Relaxed structures from a DFT study of SiFCH3 adsorbed on Si/Ti-terminated Ti5Si3(0001)

They can include metastable forms and reference structures, such as a clean host or a free molecule. Learned potentials proposed many of the starting structures, and made any amorphous part.

A slab (CFH3Si37Ti54, net moment 0.4 μB), relaxed in rev-vdW-DF2 with the first 48 atoms held:
96
Lattice="12.894 0 0 -6.447 11.1665 0 0 0 25" pbc="T T F"
Si 6.447 0.807 6
Si 2.525 1.458 6
Si 10.369 1.458 6
Ti 0 1.858 6
Ti 4.838 2.793 6
Ti 8.056 2.793 6
Si 0 4.529 6
Si 3.922 5.18 6
Si 8.972 5.18 6
Ti 6.447 5.58 6
Ti -1.609 6.515 6
Ti 1.609 6.515 6
Si 6.447 8.251 6
Si -2.525 8.902 6
Si 2.525 8.902 6
Ti 0 9.303 6
Ti -4.838 10.237 6
Ti 4.838 10.237 6
Ti 4.298 0 7.276
Ti 8.596 0 7.276
Ti -2.149 3.722 7.276
Ti 2.149 3.722 7.276
Ti -4.298 7.444 7.276
Ti 4.298 7.444 7.276
Ti 1.609 0.929 8.552
Ti 11.285 0.929 8.552
Ti 6.447 1.864 8.552
Si 3.922 2.264 8.552
Si 8.972 2.264 8.552
Si 0 2.915 8.552
Ti 4.838 4.651 8.552
Ti 8.056 4.651 8.552
Ti 0 5.586 8.552
Si -2.525 5.987 8.552
Si 2.525 5.987 8.552
Si 6.447 6.637 8.552
Ti -1.609 8.373 8.552
Ti 1.609 8.373 8.552
Ti 6.447 9.308 8.552
Si -3.922 9.709 8.552
Si 3.922 9.709 8.552
Si 0 10.36 8.552
Ti 4.298 0 9.829
Ti 8.596 0 9.829
Ti -2.149 3.722 9.829
Ti 2.149 3.722 9.829
Ti -4.298 7.444 9.829
Ti 4.298 7.444 9.829
Ti 4.874 2.809 11.038
Ti 8.026 2.813 11.039
Si 6.449 0.771 11.149
Si 2.569 1.485 11.121
Si 10.327 1.482 11.119
Ti 0.001 1.831 11.087
Si 0 4.508 11.073
Si 3.896 5.195 11.102
Si 9.001 5.195 11.116
Ti 6.453 5.552 11.05
Ti -1.582 6.535 11.076
Ti 1.582 6.532 11.078
Si 6.446 8.213 11.105
Si -2.558 8.918 11.091
Si 2.55 8.913 11.083
Ti -0.003 9.265 11.081
Ti -4.867 10.259 11.085
Ti 4.864 10.255 11.085
Ti -2.106 3.745 12.526
Ti 2.106 3.747 12.529
Ti -4.297 7.441 12.541
Ti 4.282 7.455 12.539
Ti -2.143 11.142 12.542
Ti 2.15 11.121 12.537
Ti 1.613 0.927 13.481
Ti 11.292 0.922 13.478
Si 9 2.251 13.542
Ti 4.816 4.647 13.525
Ti 8.06 4.615 13.534
Ti -0.002 5.569 13.466
Ti -1.635 8.387 13.472
Ti 1.635 8.39 13.475
Ti 6.449 9.289 13.477
Ti 6.464 1.882 13.635
Si 3.901 2.271 13.562
Si 6.435 6.608 13.636
Si 0.001 2.868 13.71
Si -2.488 6.012 13.663
Si 2.482 6.015 13.675
Si -3.958 9.722 13.685
Si 3.967 9.725 13.7
Si 0.001 10.31 13.671
Si 6.257 3.954 15.354
H 8.806 4.723 15.525
F 6.401 2.189 15.696
C 7.899 4.505 16.166
H 7.744 5.426 16.745
H 8.245 3.699 16.83

A slab (CFH3Si37Ti54, net moment 2.8 μB), relaxed in rev-vdW-DF2 with the first 48 atoms held:
96
Lattice="12.894 0 0 -6.447 11.1665 0 0 0 25" pbc="T T F"
Si 6.447 0.807 6
Si 2.525 1.458 6
Si 10.369 1.458 6
Ti 0 1.858 6
Ti 4.838 2.793 6
Ti 8.056 2.793 6
Si 0 4.529 6
Si 3.922 5.18 6
Si 8.972 5.18 6
Ti 6.447 5.58 6
Ti -1.609 6.515 6
Ti 1.609 6.515 6
Si 6.447 8.251 6
Si -2.525 8.902 6
Si 2.525 8.902 6
Ti 0 9.303 6
Ti -4.838 10.237 6
Ti 4.838 10.237 6
Ti 4.298 0 7.276
Ti 8.596 0 7.276
Ti -2.149 3.722 7.276
Ti 2.149 3.722 7.276
Ti -4.298 7.444 7.276
Ti 4.298 7.444 7.276
Ti 1.609 0.929 8.552
Ti 11.285 0.929 8.552
Ti 6.447 1.864 8.552
Si 3.922 2.264 8.552
Si 8.972 2.264 8.552
Si 0 2.915 8.552
Ti 4.838 4.651 8.552
Ti 8.056 4.651 8.552
Ti 0 5.586 8.552
Si -2.525 5.987 8.552
Si 2.525 5.987 8.552
Si 6.447 6.637 8.552
Ti -1.609 8.373 8.552
Ti 1.609 8.373 8.552
Ti 6.447 9.308 8.552
Si -3.922 9.709 8.552
Si 3.922 9.709 8.552
Si 0 10.36 8.552
Ti 4.298 0 9.829
Ti 8.596 0 9.829
Ti -2.149 3.722 9.829
Ti 2.149 3.722 9.829
Ti -4.298 7.444 9.829
Ti 4.298 7.444 9.829
Ti -4.868 10.257 11.04
Ti 4.874 10.253 11.038
Si 6.447 0.786 11.074
Si 2.554 1.473 11.117
Si 10.343 1.473 11.102
Ti 0.006 1.831 11.05
Ti 4.865 2.813 11.076
Ti 8.029 2.81 11.078
Si -0.001 4.491 11.105
Si 3.89 5.196 11.091
Si 8.997 5.191 11.083
Ti 6.444 5.543 11.081
Ti -1.583 6.533 11.085
Ti 1.58 6.537 11.085
Si 6.449 8.216 11.148
Si -2.567 8.926 11.119
Si 2.569 8.929 11.121
Ti 0.001 9.275 11.087
Ti 4.341 0.022 12.526
Ti 8.553 0.025 12.529
Ti 2.15 3.719 12.541
Ti 10.729 3.732 12.539
Ti 4.304 7.42 12.542
Ti 8.597 7.399 12.537
Ti 1.614 0.893 13.537
Ti 11.264 0.924 13.524
Ti 6.446 1.847 13.466
Ti 4.813 4.665 13.473
Ti 8.081 4.667 13.475
Ti 0.002 5.568 13.477
Ti -1.601 8.366 13.478
Ti 1.613 8.371 13.481
Si -3.895 9.696 13.543
Si -0.012 2.886 13.636
Ti 6.464 9.327 13.634
Si 3.901 9.715 13.562
Si 3.96 2.289 13.662
Si 8.929 2.292 13.675
Si -2.481 6.002 13.699
Si 2.489 6 13.685
Si 6.448 6.588 13.671
Si 0.001 10.313 13.71
Si 12.704 0.231 15.355
H 2.36 1.005 15.524
F 6.401 9.633 15.697
C 1.453 0.782 16.164
H 1.299 1.701 16.747
H -4.647 11.141 16.826

A slab (CFH3Si37Ti54, net moment 2.9 μB), relaxed in rev-vdW-DF2 with the first 48 atoms held:
96
Lattice="12.894 0 0 -6.447 11.1665 0 0 0 25" pbc="T T F"
Si 6.447 0.807 6
Si 2.525 1.458 6
Si 10.369 1.458 6
Ti 0 1.858 6
Ti 4.838 2.793 6
Ti 8.056 2.793 6
Si 0 4.529 6
Si 3.922 5.18 6
Si 8.972 5.18 6
Ti 6.447 5.58 6
Ti -1.609 6.515 6
Ti 1.609 6.515 6
Si 6.447 8.251 6
Si -2.525 8.902 6
Si 2.525 8.902 6
Ti 0 9.303 6
Ti -4.838 10.237 6
Ti 4.838 10.237 6
Ti 4.298 0 7.276
Ti 8.596 0 7.276
Ti -2.149 3.722 7.276
Ti 2.149 3.722 7.276
Ti -4.298 7.444 7.276
Ti 4.298 7.444 7.276
Ti 1.609 0.929 8.552
Ti 11.285 0.929 8.552
Ti 6.447 1.864 8.552
Si 3.922 2.264 8.552
Si 8.972 2.264 8.552
Si 0 2.915 8.552
Ti 4.838 4.651 8.552
Ti 8.056 4.651 8.552
Ti 0 5.586 8.552
Si -2.525 5.987 8.552
Si 2.525 5.987 8.552
Si 6.447 6.637 8.552
Ti -1.609 8.373 8.552
Ti 1.609 8.373 8.552
Ti 6.447 9.308 8.552
Si -3.922 9.709 8.552
Si 3.922 9.709 8.552
Si 0 10.36 8.552
Ti 4.298 0 9.829
Ti 8.596 0 9.829
Ti -2.149 3.722 9.829
Ti 2.149 3.722 9.829
Ti -4.298 7.444 9.829
Ti 4.298 7.444 9.829
Ti -0.005 1.819 11.038
Ti -4.864 10.246 11.049
Ti 4.869 10.254 11.041
Si 6.444 0.78 11.083
Si 2.55 1.472 11.101
Si 10.336 1.475 11.15
Ti 4.864 2.808 11.079
Ti 8.024 2.814 11.079
Si 0.002 4.477 11.122
Si 3.903 5.191 11.074
Si 9.001 5.199 11.09
Ti 6.45 5.548 11.076
Ti -1.576 6.53 11.086
Ti 1.585 6.529 11.085
Si 6.446 8.219 11.117
Si -2.558 8.923 11.106
Si 2.566 8.926 11.119
Ti 0.002 9.271 11.085
Ti 4.315 0.01 12.539
Ti 8.556 0.02 12.537
Ti 2.192 3.744 12.529
Ti 10.721 3.732 12.542
Ti 4.298 7.398 12.526
Ti 8.594 7.443 12.541
Ti 1.614 0.949 13.525
Ti 6.448 1.834 13.475
Ti 4.824 4.661 13.466
Ti 8.08 4.666 13.473
Ti -0.003 5.585 13.482
Ti -1.627 8.381 13.478
Ti 1.598 8.369 13.477
Ti 6.415 9.324 13.535
Si 3.898 9.692 13.544
Ti 11.29 0.906 13.636
Si 0.015 2.93 13.562
Si -3.941 9.733 13.634
Si 3.968 2.288 13.678
Si 8.929 2.288 13.667
Si -2.495 6.011 13.688
Si 2.485 6.008 13.706
Si 6.45 6.593 13.664
Si -0.009 10.313 13.699
Si 0.294 0.049 15.356
H 6.152 8.619 15.529
F 11.59 0.808 15.698
C 6.397 9.519 16.168
H 7.267 9.201 16.76
H 5.517 9.62 16.82

A slab (CFH3Si37Ti54, net moment 2.1 μB), relaxed in rev-vdW-DF2 with the first 48 atoms held:
96
Lattice="12.894 0 0 -6.447 11.1665 0 0 0 25" pbc="T T F"
Si 6.447 0.807 6
Si 2.525 1.458 6
Si 10.369 1.458 6
Ti 0 1.858 6
Ti 4.838 2.793 6
Ti 8.056 2.793 6
Si 0 4.529 6
Si 3.922 5.18 6
Si 8.972 5.18 6
Ti 6.447 5.58 6
Ti -1.609 6.515 6
Ti 1.609 6.515 6
Si 6.447 8.251 6
Si -2.525 8.902 6
Si 2.525 8.902 6
Ti 0 9.303 6
Ti -4.838 10.237 6
Ti 4.838 10.237 6
Ti 4.298 0 7.276
Ti 8.596 0 7.276
Ti -2.149 3.722 7.276
Ti 2.149 3.722 7.276
Ti -4.298 7.444 7.276
Ti 4.298 7.444 7.276
Ti 1.609 0.929 8.552
Ti 11.285 0.929 8.552
Ti 6.447 1.864 8.552
Si 3.922 2.264 8.552
Si 8.972 2.264 8.552
Si 0 2.915 8.552
Ti 4.838 4.651 8.552
Ti 8.056 4.651 8.552
Ti 0 5.586 8.552
Si -2.525 5.987 8.552
Si 2.525 5.987 8.552
Si 6.447 6.637 8.552
Ti -1.609 8.373 8.552
Ti 1.609 8.373 8.552
Ti 6.447 9.308 8.552
Si -3.922 9.709 8.552
Si 3.922 9.709 8.552
Si 0 10.36 8.552
Ti 4.298 0 9.829
Ti 8.596 0 9.829
Ti -2.149 3.722 9.829
Ti 2.149 3.722 9.829
Ti -4.298 7.444 9.829
Ti 4.298 7.444 9.829
Ti -1.573 6.531 11.038
Ti 1.579 6.535 11.039
Si 6.446 0.768 11.105
Si 2.55 1.469 11.083
Si 10.337 1.474 11.091
Ti -0.003 1.82 11.081
Ti 4.863 2.811 11.085
Ti 8.027 2.814 11.085
Si 0.002 4.493 11.148
Si 3.88 5.204 11.119
Si 9.016 5.207 11.121
Ti 6.448 5.553 11.087
Si 6.447 8.23 11.073
Si -2.551 8.917 11.102
Si 2.554 8.918 11.116
Ti 0.006 9.275 11.05
Ti -4.864 10.254 11.078
Ti 4.865 10.257 11.076
Ti 4.282 0.01 12.539
Ti 2.15 3.676 12.537
Ti 10.751 3.697 12.542
Ti 4.341 7.467 12.526
Ti 8.553 7.469 12.529
Ti 2.15 11.164 12.541
Ti 1.635 0.945 13.475
Ti 11.258 0.943 13.473
Ti 6.449 1.845 13.477
Ti 4.845 4.644 13.478
Ti 8.061 4.649 13.482
Si 2.552 5.973 13.542
Ti 1.613 8.337 13.534
Ti -1.63 8.369 13.526
Ti 6.446 9.291 13.466
Ti 0.017 5.603 13.635
Si -2.546 5.993 13.562
Si -0.011 10.331 13.636
Si 3.967 2.28 13.7
Si 8.936 2.278 13.685
Si 0.001 2.865 13.671
Si 6.448 6.59 13.71
Si -3.965 9.737 13.675
Si 3.96 9.734 13.663
Si -0.188 7.674 15.355
H 2.359 8.453 15.523
F -0.047 5.91 15.697
C 1.456 8.221 16.164
H 1.807 7.408 16.817
H 1.301 9.135 16.755
